Relaxed structures from a DFT study of these cases:
- an O vacancy with added F near the interface of amorphous SiO2 on amorphous InGaZnO4
- an O vacancy near the interface of amorphous SiO2 on amorphous InGaZnO4

They can include metastable forms and reference structures, such as a clean host or a free molecule. Learned potentials proposed many of the starting structures, and made any amorphous part.

A periodic cell (FGa20In20O150Si35Zn20, charge +1), relaxed in r2SCAN:
246
Lattice="11 0 0 0 11 0 0 0 26.3236" pbc="T T T"
O 7.609 9.92 0.239
Si 9.306 10.057 0.156
O 4.696 10.22 0.227
O 6.702 1.833 0.396
O 1.543 7.405 0.515
O 9.729 0.51 0.602
Zn 8.815 2.13 0.644
O 4.637 3.686 0.559
Zn 0.452 5.712 0.57
O 2.133 2.457 0.728
Ga 6.269 0.109 0.762
O 1.997 10.361 0.802
In 5.404 5.734 0.899
O 9.544 5.943 0.971
O 6.624 7.418 1.161
O 10.001 8.964 1.163
In 8.63 7.482 1.878
Ga 0.889 8.658 1.884
Zn 2.971 3.833 1.959
In 1.783 0.942 2.163
O 9.024 3.212 2.224
O 1.056 4.682 2.204
O 4.282 5.339 2.643
O 6.08 10.832 2.577
Zn 4.623 9.308 2.656
O 2.658 8.409 2.811
Ga 10.683 3.573 2.876
O 6.039 2.867 3.135
O 10.928 7.413 3.072
O 0.684 10.17 3.191
O 3.496 10.865 3.231
O 0.398 1.951 3.332
O 3.092 2.479 3.433
Zn 7.875 2.49 3.557
O 8.165 8.53 3.609
Zn 3.605 6.917 3.653
In 4.931 1.273 3.781
Ga 5.572 4.528 3.759
Zn 7.529 10.302 3.799
O 7.039 5.624 3.86
Zn 0.779 5.868 3.916
Ga 2.258 9.798 4.126
O 5.091 8.102 4.168
O 8.525 0.844 4.372
O 10.391 4.466 4.53
In 10.651 0.567 4.711
In 9.953 8.203 4.746
Zn 6.826 7.415 4.81
O 2.422 6.089 4.929
Ga 2.598 2.125 5.206
In 8.441 4.96 5.326
O 1.767 0.47 5.379
O 4.788 4.502 5.422
O 6.243 10.296 5.365
O 7.362 3.167 5.588
O 2.713 8.943 5.677
O 4.351 1.682 5.772
O 8.579 6.967 5.791
O 10.383 9.848 5.851
O 0.165 6.976 6.029
Zn 4.8 8.96 6.036
O 1.926 3.514 6.259
Ga 3.202 4.957 6.283
O 10.241 1.828 6.403
Zn 10.922 3.658 6.405
In 8.15 1.381 6.538
Ga 1.873 7.461 6.45
O 7.165 10.443 6.503
Ga 5.731 3.56 6.747
O 6.187 7.838 6.937
O 9.454 4.783 7.263
In 2.093 10.474 7.272
O 2.992 6.371 7.436
Ga 9.962 6.623 7.442
Ga 4.587 0.928 7.592
O 6.184 1.861 7.597
O 4.254 10.107 7.596
O 6.636 4.955 7.653
Ga 7.484 8.936 7.721
Zn 10.418 9.56 7.791
O 4.054 3.9 7.856
O 2.826 1.316 8.03
O 1.447 8.594 8.03
O 9.138 8.146 8.156
F 8.711 10.744 8.223
Ga 2.424 3.038 8.412
Zn 5.733 6.656 8.441
Zn 10.424 1.609 8.485
O 8.545 2.308 8.497
O 0.485 0 8.561
Ga 7.992 4.101 8.609
O 0.581 3.293 8.713
O 0.321 6.208 8.742
In 2.25 7.017 9.371
O 6.847 9.237 9.444
Ga 6.76 1.569 9.457
O 4.308 7.685 9.489
O 5.018 0.762 9.665
Ga 10.791 4.716 9.65
Zn 4.815 4.157 9.805
In 4.773 9.649 9.775
O 6.61 3.393 9.92
O 8.958 4.963 9.929
O 3.123 3.059 10.206
Zn 0.98 9.817 10.162
O 6.301 6.23 10.408
O 3.49 5.585 10.54
In 8.349 9.793 10.771
O 2.877 10.198 10.787
O 7.641 0.817 10.873
O 10.303 10.469 10.879
In 3.21 1.2 11.044
O 1.395 8.077 11.058
Ga 7.943 5.93 11.205
O 0.556 5.04 11.301
Ga 4.759 6.778 11.308
O 9.791 2.611 11.414
Zn 2.37 4.303 11.503
O 9.012 7.356 11.617
In 7.753 2.761 11.829
Ga 10.594 1.007 11.889
O 1.309 1.677 11.984
O 4.776 8.561 12.019
O 5.706 2.553 12.336
In 0.138 6.974 12.327
Zn 10.6 3.921 12.626
O 7.589 4.739 12.568
O 7.565 9.553 12.695
In 2.725 8.977 12.769
O 3.628 1.162 13.113
O 4.564 5.788 13.053
O 9.934 0.127 13.434
O 2.459 4.222 13.433
O 2.188 6.921 13.371
Zn 8.52 8.003 13.466
Ga 5.781 9.267 13.502
Zn 7.929 0.262 13.644
Si 5.144 1.599 13.559
O 10.245 5.568 13.641
O 5.96 0.19 13.68
O 10.406 8.458 13.671
O 1.372 10.216 13.74
In 5.963 4.306 13.901
Si 3.115 5.676 13.882
In 1.916 2.108 14.018
O 8.223 2.163 13.972
O 10.858 2.73 14.133
Si 10.841 9.942 14.148
O 6.718 7.859 14.366
O 4.106 9.257 14.502
O 5.152 2.61 14.791
Si 9.46 2.596 14.965
Si 9.764 5.512 15.19
O 8.678 6.712 15.432
O 9.081 4.081 15.508
O 6.35 5.417 15.513
O 3.425 5.672 15.466
Si 7.033 6.831 15.61
O 10.378 10.068 15.707
O 2.114 2.106 15.992
O 0.052 5.708 16.13
Si 4.058 9.741 16.076
O 9.698 1.584 16.197
O 5.394 10.619 16.289
O 2.749 10.594 16.458
O 7.903 10.775 16.509
Si 9.504 0.042 16.657
Si 3.606 5.147 17
O 6.635 7.521 17.011
Si 2.48 1.062 17.138
O 4.422 3.777 17.053
O 4.176 8.505 17.097
Si 6.518 0.206 17.27
O 6.332 1.81 17.396
O 2.11 4.978 17.621
Si 0.589 5.526 17.633
Si 4.985 2.562 17.931
O 4.471 6.15 17.938
Si 5.246 7.555 17.854
O 3.804 1.457 18.003
O 1.281 0.977 18.217
O 9.951 10.785 18.177
O 0.563 7.005 18.3
O 10.607 4.548 18.481
O 6.439 10.572 18.763
Si 10.939 0.73 19.051
O 10.071 2.077 19.294
O 5.714 8.101 19.314
O 5.379 3.127 19.406
O 2.596 8.09 19.643
Si 1.138 7.385 19.747
Si 10.354 3.586 19.756
Si 5.843 9.615 19.916
O 3.137 4.065 20.395
O 4.319 9.966 20.363
O 0.309 0.048 20.46
O 0.15 8.414 20.51
O 1.303 6.035 20.612
O 0.674 3.505 20.675
Si 4.713 3.876 20.652
O 9.134 4.134 20.704
O 5.294 5.376 20.885
Si 3.322 8.818 20.902
Si 1.783 4.576 21.083
Si 0.603 9.738 21.341
O 6.697 9.726 21.28
O 4.058 7.658 21.788
O 2.165 9.565 21.751
O 4.941 3.015 22.005
Si 5.025 6.401 22.103
Si 8.826 3.945 22.278
O 7.523 3.032 22.515
O 6.486 6.959 22.484
O 1.948 4.659 22.683
O 10.801 9.852 22.721
O 6.043 0.82 22.825
Si 6.717 10.35 22.792
O 8.911 8.034 22.9
Si 6.089 2.416 22.962
O 10.144 3.361 23.009
O 8.557 5.383 23.063
O 8.295 10.597 23.114
Si 7.873 6.865 23.258
O 4.388 5.534 23.352
Si 9.422 9.495 23.429
Si 2.937 5.001 23.893
O 6.045 9.402 23.904
O 5.764 2.84 24.499
Si 10.573 3.346 24.575
O 2.357 6.277 24.727
O 0.748 2.259 24.807
O 2.972 3.632 24.787
O 7.598 6.894 24.87
O 9.693 9.492 25.016
O 2.842 9.024 25.105
O 3.014 0.855 25.179
O 10.914 4.834 25.174
O 9.143 3.072 25.34
Si 2.251 2.306 25.43
In 8.712 5.184 25.6
In 6.187 8.394 25.645
Si 2.747 7.502 25.711
Si 3.121 10.403 25.947
Si 5.936 3.152 26.07
O 4.304 7.216 26.187
O 6.879 4.483 26.298

A periodic cell (FGa20In20O150Si35Zn20, net moment 1 μB), relaxed in r2SCAN:
246
Lattice="11 0 0 0 11 0 0 0 26.3236" pbc="T T T"
O 6.858 4.545 0.025
Si 9.271 10.11 0.139
O 7.58 9.992 0.197
O 4.643 10.312 0.315
O 6.676 1.909 0.425
O 9.707 0.575 0.526
O 1.521 7.507 0.547
O 4.596 3.78 0.551
Zn 0.444 5.819 0.597
Zn 8.802 2.192 0.677
O 2.061 2.593 0.697
Ga 6.273 0.178 0.802
O 1.917 10.461 0.777
In 5.415 5.809 0.956
O 9.552 6.053 1.068
O 6.718 7.436 1.17
O 9.944 9.043 1.189
Zn 2.947 3.963 1.926
Ga 0.786 8.782 1.93
In 1.725 1.077 2.123
In 8.656 7.571 2.085
O 9 3.308 2.23
O 1.036 4.848 2.258
Zn 4.591 9.495 2.55
O 6.12 10.912 2.595
O 4.289 5.439 2.68
Ga 10.626 3.767 2.914
O 2.45 8.506 2.895
O 0.611 10.369 3.147
O 3.417 10.984 3.117
O 6.001 3.013 3.161
O 10.75 7.573 3.191
O 0.387 2.151 3.34
O 3.084 2.586 3.314
Zn 7.829 2.614 3.568
Zn 3.527 7.033 3.593
In 4.912 1.344 3.754
Ga 5.575 4.657 3.843
O 8.083 8.644 3.829
O 5.043 8.223 3.95
O 7.089 5.731 3.976
Zn 0.714 6.057 4.003
Ga 2.195 9.974 4.11
Zn 7.244 10.371 4.25
O 8.444 0.933 4.351
In 10.574 0.705 4.615
O 10.3 4.656 4.57
Zn 6.727 7.469 4.831
O 2.395 6.258 4.945
In 9.872 8.334 4.969
Ga 2.539 2.343 5.059
O 1.785 0.671 5.267
O 5.537 10.892 5.28
O 4.829 4.791 5.511
O 7.307 3.263 5.628
In 8.369 5.093 5.592
O 4.328 2.16 5.703
O 2.715 9.179 5.73
Zn 4.71 9.077 5.774
O 10.772 9.973 5.847
O 1.887 3.652 6.176
O 8.663 7.066 6.153
O 0.223 7.171 6.183
O 10.194 1.946 6.325
Zn 10.915 3.769 6.349
Ga 3.162 5.07 6.278
In 8.073 1.446 6.494
O 8.047 10.253 6.523
Ga 1.94 7.647 6.551
O 6.043 7.877 6.644
Ga 5.622 3.57 6.756
Ga 4.743 0.746 6.939
In 1.669 10.615 7.141
O 9.549 4.827 7.436
O 2.999 6.448 7.445
O 6.127 1.804 7.625
Ga 10.043 6.789 7.626
Ga 6.825 9.342 7.578
Zn 9.776 9.933 7.59
O 6.672 4.949 7.704
O 5.043 10.088 7.749
O 3.036 1.071 7.865
O 4.023 3.912 7.879
O 1.752 8.757 8.205
Zn 10.412 1.789 8.437
Ga 2.583 2.802 8.398
O 0.149 0.053 8.471
O 8.532 2.261 8.472
Zn 5.953 6.78 8.482
O 9.523 8.314 8.586
O 0.744 3.223 8.708
Ga 7.978 4.036 8.672
O 0.417 6.185 8.832
F 7.772 10.827 8.925
O 6.812 8.553 9.275
In 2.349 6.919 9.413
Ga 6.777 1.383 9.503
Ga 10.849 4.642 9.589
O 4.367 7.544 9.561
Zn 4.864 4.085 9.796
O 6.631 3.243 9.948
Zn 0.956 9.545 9.939
In 4.825 9.515 9.89
O 9.001 4.762 10.05
O 3.228 2.831 10.19
O 5.287 0.508 10.272
In 8.588 9.027 10.419
O 6.32 6.009 10.491
O 3.513 5.419 10.571
O 2.852 10.061 10.795
O 10.347 10.164 10.834
O 7.839 0.905 11.148
In 3.331 1.02 11.141
O 1.441 7.906 11.105
O 9.806 2.347 11.345
O 0.588 4.822 11.289
Ga 7.964 5.795 11.264
Ga 4.78 6.619 11.341
Zn 2.414 4.084 11.468
O 9.101 7.19 11.568
Ga 10.659 0.726 11.77
In 7.755 2.857 11.885
O 1.338 1.513 11.98
O 4.763 8.405 12.048
O 7.523 9.351 12.305
In 0.224 6.78 12.362
O 5.713 2.564 12.458
Zn 10.68 3.692 12.568
O 7.612 4.738 12.719
In 2.713 8.867 12.744
Zn 7.99 0.157 13.074
O 4.572 5.663 13.088
O 3.693 1.063 13.219
O 2.475 4.078 13.418
O 2.192 6.793 13.416
Zn 8.55 8.026 13.366
Ga 5.82 9.194 13.425
O 9.959 10.968 13.361
O 6.071 0.083 13.582
Si 5.228 1.494 13.627
O 10.274 5.381 13.607
O 10.427 8.316 13.649
O 1.385 10.09 13.791
O 8.253 2.029 13.893
Si 3.114 5.535 13.883
In 1.913 1.945 14.025
In 5.939 4.2 14.02
O 10.87 2.595 14.116
Si 10.839 9.81 14.137
O 6.862 7.92 14.383
O 4.155 9.217 14.477
O 5.276 2.434 14.917
Si 9.446 2.453 14.913
Si 9.776 5.362 15.156
O 8.725 6.58 15.431
O 9.069 3.941 15.472
O 3.417 5.544 15.469
O 6.309 5.47 15.505
Si 7.104 6.825 15.604
O 10.328 9.936 15.679
O 2.145 2.062 15.996
Si 4.109 9.72 16.04
O 0.073 5.547 16.098
O 9.702 1.463 16.159
O 5.409 10.649 16.263
O 2.785 10.548 16.443
O 7.907 10.678 16.625
Si 9.501 10.934 16.649
Si 3.627 5.109 17.02
O 6.711 7.501 17.021
Si 2.522 1.012 17.133
O 4.455 3.745 17.09
O 4.255 8.493 17.072
Si 6.521 0.182 17.295
O 6.378 1.789 17.464
Si 0.592 5.458 17.614
O 2.135 4.97 17.662
Si 5.304 7.533 17.839
O 4.508 6.137 17.916
O 3.841 1.408 18.004
Si 5.011 2.523 17.963
O 1.337 0.93 18.226
O 0.498 6.957 18.242
O 10.031 10.706 18.152
O 10.631 4.482 18.485
O 6.371 10.555 18.786
Si 10.98 0.678 19.028
O 10.113 2.022 19.275
O 5.728 8.072 19.32
O 5.345 3.088 19.453
O 2.52 8.061 19.584
Si 1.058 7.363 19.69
Si 10.37 3.527 19.762
Si 5.792 9.59 19.929
O 4.251 9.912 20.33
O 3.128 4.119 20.449
O 0.329 0.018 20.453
O 0.077 8.395 20.462
O 1.217 6.02 20.567
O 0.675 3.483 20.713
Si 4.698 3.865 20.69
O 9.12 4.053 20.674
O 5.342 5.341 20.911
Si 3.258 8.758 20.854
Si 1.746 4.604 21.105
Si 0.559 9.693 21.324
O 6.612 9.745 21.312
O 4.003 7.595 21.716
O 2.112 9.471 21.742
O 4.899 3.006 22.046
Si 5.016 6.396 22.09
Si 8.787 3.95 22.253
O 7.495 3.022 22.512
O 6.439 7.024 22.486
O 1.898 4.781 22.7
O 10.759 9.84 22.7
Si 6.67 10.36 22.826
O 6.007 0.833 22.895
O 8.499 5.412 22.937
O 8.877 8.045 22.89
Si 6.064 2.433 23.001
O 10.103 3.422 23.028
O 8.256 10.599 23.118
Si 7.842 6.866 23.229
O 4.374 5.559 23.351
Si 9.386 9.498 23.429
Si 2.916 5.073 23.905
O 6.007 9.412 23.943
O 5.76 2.905 24.524
Si 10.531 3.44 24.592
O 0.71 2.347 24.786
O 2.953 3.685 24.755
O 2.387 6.342 24.784
O 7.587 6.88 24.845
O 9.666 9.492 25.016
O 2.849 9.096 25.134
O 2.988 0.935 25.191
O 10.876 4.931 25.195
Si 2.211 2.385 25.414
O 9.114 3.171 25.378
In 8.699 5.272 25.73
In 6.24 8.414 25.679
Si 2.748 7.585 25.766
Si 3.086 10.486 25.976
Si 5.909 3.224 26.099
O 4.305 7.311 26.273

A periodic cell (FGa20In20O150Si35Zn20, charge -1), relaxed in r2SCAN:
246
Lattice="11 0 0 0 11 0 0 0 26.3236" pbc="T T T"
O 6.862 4.552 0.007
Si 9.29 10.083 0.135
O 4.771 10.341 0.107
O 7.603 9.981 0.18
O 6.722 1.906 0.429
O 9.74 0.555 0.474
O 1.491 7.517 0.519
O 4.623 3.747 0.563
Zn 0.423 5.808 0.611
Zn 8.839 2.169 0.669
O 2.101 2.56 0.713
Ga 6.309 0.173 0.807
O 2.072 10.493 0.766
In 5.396 5.805 0.931
O 9.518 6.061 1.019
O 6.638 7.476 1.191
O 9.939 9.029 1.209
Zn 2.966 3.915 1.956
Ga 0.765 8.698 1.981
In 8.605 7.555 2.057
In 1.84 1.014 2.155
O 1.048 4.804 2.236
O 9.052 3.232 2.25
O 6.201 10.884 2.603
O 4.299 5.398 2.672
Ga 10.689 3.673 2.913
O 2.397 8.382 2.942
Zn 4.875 9.442 2.89
O 0.682 10.337 3.115
O 6.047 2.943 3.165
O 10.707 7.5 3.168
O 3.528 10.844 3.176
O 3.146 2.499 3.34
O 0.486 2.089 3.376
Zn 7.872 2.517 3.588
Zn 3.529 6.975 3.622
In 4.976 1.278 3.807
Ga 5.598 4.596 3.81
O 8.043 8.604 3.796
O 7.112 5.661 3.918
Zn 0.698 6.013 4.009
Ga 2.225 9.874 4.132
O 5.068 8.075 4.181
O 8.537 0.888 4.394
Zn 7.347 10.322 4.452
O 10.348 4.562 4.554
In 10.675 0.644 4.66
O 2.388 6.158 4.939
Zn 6.787 7.363 4.92
In 9.835 8.316 4.926
Ga 2.594 2.271 5.11
O 1.905 0.576 5.327
O 5.608 10.836 5.34
O 4.877 4.767 5.489
In 8.415 4.975 5.487
O 7.346 3.165 5.646
O 4.407 2.143 5.727
O 2.725 9.027 5.704
O 10.888 9.857 5.755
O 8.59 6.987 6.005
Zn 4.787 9.023 5.993
O 0.172 7.062 6.102
O 1.943 3.609 6.197
O 10.279 1.884 6.341
Ga 3.213 5.04 6.275
Zn 10.966 3.722 6.366
O 8.182 10.107 6.43
Ga 1.878 7.571 6.506
In 8.154 1.341 6.577
Ga 5.673 3.527 6.744
O 6.169 7.843 6.857
Ga 4.768 0.753 7.002
O 9.552 4.806 7.336
In 2.083 10.529 7.264
O 2.965 6.417 7.442
Ga 10.023 6.683 7.548
O 6.212 1.715 7.648
Zn 10.166 9.848 7.572
O 4.322 10.063 7.635
O 6.687 4.907 7.686
Ga 7.542 8.85 7.662
O 3.061 1.272 7.908
O 4.097 3.972 7.886
O 1.582 8.657 8.171
O 9.27 8.273 8.282
O 0.392 0.057 8.436
Zn 10.536 1.755 8.416
Ga 2.596 2.946 8.422
O 8.674 2.304 8.457
Zn 5.805 6.663 8.463
Ga 8.006 4.012 8.643
O 0.751 3.304 8.721
O 0.338 6.22 8.838
F 8.002 10.929 8.76
In 2.297 6.944 9.406
O 6.831 8.808 9.407
O 4.347 7.577 9.52
Ga 6.807 1.306 9.566
Ga 10.831 4.664 9.65
In 4.784 9.556 9.721
Zn 4.921 4.094 9.839
O 6.684 3.202 9.917
O 8.982 4.885 9.963
Zn 0.979 9.642 9.984
O 5.182 0.537 10.088
O 3.248 2.936 10.223
O 6.27 6.014 10.441
O 3.49 5.493 10.569
In 8.388 9.552 10.642
O 2.836 10.092 10.741
O 10.33 10.314 10.764
O 7.793 0.752 11.131
In 3.303 1.062 11.057
O 1.412 7.977 11.093
Ga 7.952 5.872 11.209
O 9.878 2.564 11.348
O 0.606 4.952 11.306
Ga 4.755 6.68 11.331
Zn 2.411 4.163 11.492
O 9.034 7.295 11.58
Ga 10.605 0.89 11.732
In 7.826 2.79 11.8
O 1.337 1.548 11.943
O 4.739 8.438 12.057
In 0.157 6.879 12.327
O 5.761 2.551 12.405
O 7.496 9.388 12.542
Zn 10.693 3.813 12.617
O 7.625 4.725 12.611
In 2.698 8.905 12.724
O 3.671 1.112 13.139
O 4.565 5.688 13.082
Zn 7.917 0.249 13.166
O 9.943 0.049 13.308
O 2.454 4.124 13.437
O 2.183 6.835 13.399
Zn 8.513 7.974 13.433
Ga 5.777 9.211 13.474
O 6 0.118 13.649
Si 5.193 1.539 13.585
O 10.261 5.478 13.628
O 10.399 8.39 13.646
O 1.373 10.15 13.761
O 8.247 2.098 13.906
In 5.985 4.222 13.923
Si 3.105 5.581 13.883
In 1.904 1.96 13.984
O 10.88 2.652 14.145
Si 10.818 9.893 14.09
O 6.752 7.864 14.418
O 4.101 9.233 14.496
O 5.205 2.513 14.85
Si 9.449 2.517 14.918
Si 9.762 5.426 15.167
O 8.692 6.632 15.435
O 9.068 4.002 15.479
O 6.332 5.393 15.509
O 3.4 5.602 15.477
Si 7.053 6.788 15.619
O 10.323 10.031 15.642
O 2.135 2.032 15.965
O 0.049 5.61 16.121
Si 4.067 9.713 16.06
O 9.665 1.534 16.18
O 5.368 10.639 16.286
O 2.744 10.525 16.499
O 7.886 10.71 16.582
Si 9.477 10.992 16.625
Si 3.598 5.116 17.011
Si 2.49 1.015 17.133
O 4.419 3.75 17.084
O 6.678 7.441 17.053
O 4.232 8.476 17.078
Si 6.502 0.19 17.275
O 6.342 1.795 17.435
Si 0.578 5.479 17.626
O 2.106 4.952 17.653
Si 4.981 2.529 17.949
O 4.462 6.129 17.946
Si 5.271 7.517 17.857
O 3.808 1.418 18.007
O 9.991 10.748 18.135
O 1.299 0.974 18.228
O 0.525 6.977 18.261
O 10.601 4.519 18.501
O 6.389 10.559 18.769
Si 10.941 0.705 19.025
O 10.076 2.05 19.296
O 5.706 8.081 19.327
O 5.344 3.085 19.439
O 2.549 8.098 19.593
Si 1.101 7.373 19.703
Si 10.34 3.558 19.774
Si 5.814 9.602 19.92
O 0.286 0.018 20.441
O 3.11 4.033 20.449
O 4.284 9.947 20.353
O 0.108 8.386 20.482
O 1.29 6.024 20.562
O 0.647 3.504 20.718
Si 4.689 3.846 20.683
O 9.106 4.099 20.704
O 5.273 5.349 20.885
Si 3.279 8.798 20.866
Si 1.755 4.586 21.105
Si 0.563 9.707 21.322
O 6.668 9.758 21.279
O 4.009 7.629 21.734
O 2.124 9.528 21.73
O 4.93 3.004 22.043
Si 5.002 6.403 22.079
Si 8.794 3.96 22.287
O 6.457 6.984 22.427
O 7.515 3.013 22.528
O 1.909 4.76 22.698
O 10.768 9.827 22.702
Si 6.699 10.347 22.806
O 6.031 0.82 22.887
O 8.879 8.028 22.891
Si 6.082 2.419 23.008
O 10.122 3.428 23.033
O 8.492 5.403 23.024
O 8.28 10.589 23.13
O 4.371 5.572 23.348
Si 7.817 6.877 23.25
Si 9.4 9.476 23.439
Si 2.908 5.096 23.908
O 6.035 9.351 23.869
O 5.773 2.884 24.53
Si 10.553 3.445 24.601
O 2.359 6.388 24.733
O 0.737 2.362 24.797
O 2.955 3.73 24.79
O 7.528 6.912 24.855
O 9.693 9.444 25.019
O 3.028 0.969 25.132
O 2.867 9.113 25.1
O 10.889 4.941 25.188
Si 2.241 2.396 25.426
O 9.134 3.171 25.379
In 8.69 5.28 25.674
Si 2.723 7.61 25.745
In 6.158 8.474 25.691
Si 3.173 10.515 25.916
Si 5.937 3.209 26.106
O 4.272 7.296 26.247

A periodic cell (FGa20In20O150Si35Zn20, charge -1), relaxed in r2SCAN:
246
Lattice="11 0 0 0 11 0 0 0 26.3236" pbc="T T T"
O 6.841 4.489 0.021
O 4.693 10.252 0.112
O 7.582 9.909 0.174
Si 9.275 10.012 0.151
O 6.667 1.824 0.388
O 9.712 0.488 0.489
O 4.589 3.695 0.533
O 1.484 7.429 0.526
Zn 8.784 2.089 0.635
Zn 0.394 5.741 0.608
O 2.103 2.471 0.691
O 1.972 10.394 0.732
Ga 6.254 0.088 0.753
In 5.364 5.742 0.936
O 9.493 5.997 1.042
O 6.601 7.417 1.173
O 9.926 8.958 1.221
Zn 2.926 3.833 1.953
In 8.56 7.503 2.035
Ga 0.816 8.627 1.957
In 1.762 0.937 2.124
O 8.955 3.174 2.207
O 0.998 4.679 2.195
O 6.095 10.773 2.54
O 4.225 5.334 2.647
O 2.583 8.38 2.837
Zn 4.661 9.308 2.755
Ga 10.618 3.55 2.853
O 5.986 2.888 3.069
O 10.817 7.417 3.148
O 3.45 10.846 3.078
O 0.307 1.907 3.237
O 0.67 10.175 3.157
O 3.024 2.452 3.373
Zn 7.807 2.409 3.543
In 4.893 1.243 3.686
Zn 3.545 6.906 3.681
Ga 5.552 4.536 3.757
O 7.059 5.6 3.812
O 8.067 8.598 3.753
Zn 0.697 5.848 3.933
Ga 2.258 9.825 4.113
O 5.081 8.041 4.174
Zn 7.192 10.276 4.217
O 8.473 0.765 4.395
O 10.346 4.434 4.498
In 10.647 0.516 4.65
O 2.316 6.14 4.946
Zn 6.793 7.328 4.906
In 9.864 8.198 4.868
Ga 2.625 2.192 5.201
O 5.468 10.776 5.228
O 1.875 0.492 5.283
In 8.394 4.861 5.347
O 4.843 4.79 5.439
O 7.32 3.052 5.511
O 4.499 2.162 5.619
O 2.673 8.939 5.673
O 8.546 6.861 5.797
O 10.621 9.809 5.851
Zn 4.79 8.923 6.022
O 1.924 3.595 6.15
O 0.039 6.984 6.193
O 10.311 1.755 6.339
Ga 3.195 5.018 6.301
Zn 10.972 3.602 6.362
F 7.726 10.156 6.41
In 8.19 1.328 6.511
Ga 1.78 7.477 6.459
Ga 5.628 3.479 6.63
Ga 4.803 0.682 6.848
O 6.225 7.895 6.898
O 9.498 4.597 7.23
In 2.174 10.502 7.249
O 6.782 4.713 7.5
O 2.867 6.383 7.457
O 3.081 1.36 7.587
O 6.236 1.581 7.597
Ga 9.827 6.455 7.566
O 4.267 10.055 7.605
O 4.085 3.941 7.823
Zn 10.665 9.537 7.812
Ga 7.591 8.822 7.924
O 1.415 8.618 8.045
Zn 6.421 6.493 8.292
O 8.668 2.096 8.435
Ga 2.576 2.89 8.412
Zn 10.543 1.565 8.452
Ga 8.07 3.855 8.545
O 8.384 7.162 8.475
O 0.725 0.094 8.64
O 9.028 9.854 8.552
O 0.716 3.23 8.695
O 0.237 6.158 8.837
In 2.189 6.967 9.399
Ga 6.481 1.435 9.516
O 6.689 9.384 9.45
O 4.125 7.737 9.63
Zn 4.838 4.205 9.746
Ga 10.85 4.583 9.684
O 6.586 3.294 9.809
In 4.66 9.664 9.767
O 8.983 4.687 9.939
O 4.895 0.699 10.024
O 3.175 2.957 10.193
O 6.294 6.159 10.288
Zn 1.017 9.845 10.257
O 3.508 5.508 10.534
In 8.42 9.929 10.585
O 7.655 0.89 10.82
Ga 7.994 5.908 11.024
O 2.824 10.2 10.987
O 10.402 10.55 10.983
O 1.361 8.04 11.072
Ga 4.754 6.804 11.193
In 3.275 1.189 11.268
O 0.603 4.973 11.333
O 9.875 2.59 11.467
Zn 2.413 4.218 11.493
O 9.089 7.247 11.568
In 7.805 2.807 11.707
Ga 10.709 1.032 11.998
O 1.4 1.757 12.142
O 4.819 8.515 12.085
In 0.148 6.928 12.331
O 5.765 2.563 12.371
O 7.613 4.763 12.453
O 7.599 9.587 12.519
Zn 10.624 3.91 12.678
In 2.764 8.929 12.797
O 4.609 5.794 13.03
O 3.71 1.22 13.331
Zn 8.532 8.049 13.279
Zn 8.008 0.286 13.45
O 2.53 4.218 13.446
O 2.213 6.9 13.396
O 10.005 0.138 13.525
Ga 5.849 9.295 13.461
Si 5.266 1.636 13.644
O 6.06 0.203 13.716
O 10.245 5.551 13.677
O 10.392 8.437 13.663
In 6.056 4.358 13.841
O 1.409 10.125 13.827
O 8.292 2.174 13.916
Si 3.182 5.677 13.87
In 1.986 2.209 14.148
O 10.91 2.755 14.217
Si 10.867 9.893 14.188
O 6.887 7.983 14.386
O 4.178 9.283 14.529
O 5.365 2.667 14.857
Si 9.475 2.578 14.971
Si 9.78 5.487 15.228
O 6.367 5.53 15.441
O 9.078 4.057 15.539
O 3.465 5.668 15.469
O 8.747 6.691 15.569
Si 7.118 6.904 15.608
O 10.389 10.002 15.751
O 2.132 2.18 16.13
O 0.111 5.634 16.128
Si 4.104 9.788 16.081
O 9.697 1.549 16.202
O 5.418 10.689 16.328
O 2.796 10.647 16.477
O 7.932 10.738 16.612
Si 9.529 0.008 16.674
Si 3.66 5.168 17
O 6.667 7.58 17.01
O 4.481 3.8 17.088
O 4.207 8.564 17.127
Si 2.534 1.086 17.212
Si 6.554 0.228 17.316
O 6.402 1.836 17.456
Si 0.639 5.516 17.631
O 2.171 5.004 17.651
Si 5.282 7.597 17.848
O 4.517 6.186 17.929
Si 5.047 2.587 17.962
O 3.871 1.477 18.059
O 10.023 10.774 18.191
O 1.368 0.95 18.326
O 0.579 7.01 18.275
O 10.657 4.551 18.501
O 6.431 10.606 18.813
Si 10.977 0.723 19.08
O 10.111 2.077 19.288
O 5.734 8.119 19.329
O 5.421 3.153 19.443
O 2.595 8.121 19.632
Si 1.147 7.397 19.721
Si 10.371 3.585 19.762
Si 5.852 9.626 19.945
O 3.135 4.034 20.413
O 4.328 9.969 20.404
O 0.274 0.051 20.514
O 0.15 8.409 20.499
O 1.33 6.039 20.572
O 0.67 3.516 20.712
Si 4.712 3.869 20.681
O 9.128 4.115 20.685
O 5.267 5.375 20.915
Si 3.313 8.825 20.91
Si 1.788 4.589 21.085
O 6.717 9.74 21.301
Si 0.585 9.723 21.359
O 4.02 7.649 21.791
O 2.151 9.565 21.757
O 4.929 2.998 22.028
Si 5.001 6.41 22.123
Si 8.802 3.946 22.262
O 7.514 3.006 22.486
O 6.457 6.98 22.476
O 1.94 4.726 22.679
O 10.79 9.8 22.742
Si 6.72 10.336 22.825
O 6.05 0.81 22.87
O 8.887 8.008 22.893
Si 6.088 2.409 22.983
O 10.115 3.388 23.015
O 8.504 5.381 23.007
O 8.296 10.569 23.173
Si 7.838 6.849 23.258
O 4.375 5.554 23.382
Si 9.413 9.445 23.461
Si 2.918 5.025 23.91
O 6.028 9.36 23.89
O 5.777 2.873 24.503
Si 10.522 3.385 24.589
O 0.706 2.303 24.79
O 2.949 3.632 24.752
O 2.33 6.282 24.759
O 7.556 6.867 24.865
O 9.698 9.38 25.04
O 2.973 0.871 25.109
O 2.814 9.02 25.08
O 10.849 4.877 25.192
Si 2.217 2.315 25.402
O 9.099 3.101 25.352
In 8.667 5.209 25.695
Si 2.705 7.522 25.739
In 6.145 8.396 25.667
Si 3.1 10.422 25.9
Si 5.909 3.157 26.09
O 4.26 7.229 26.221
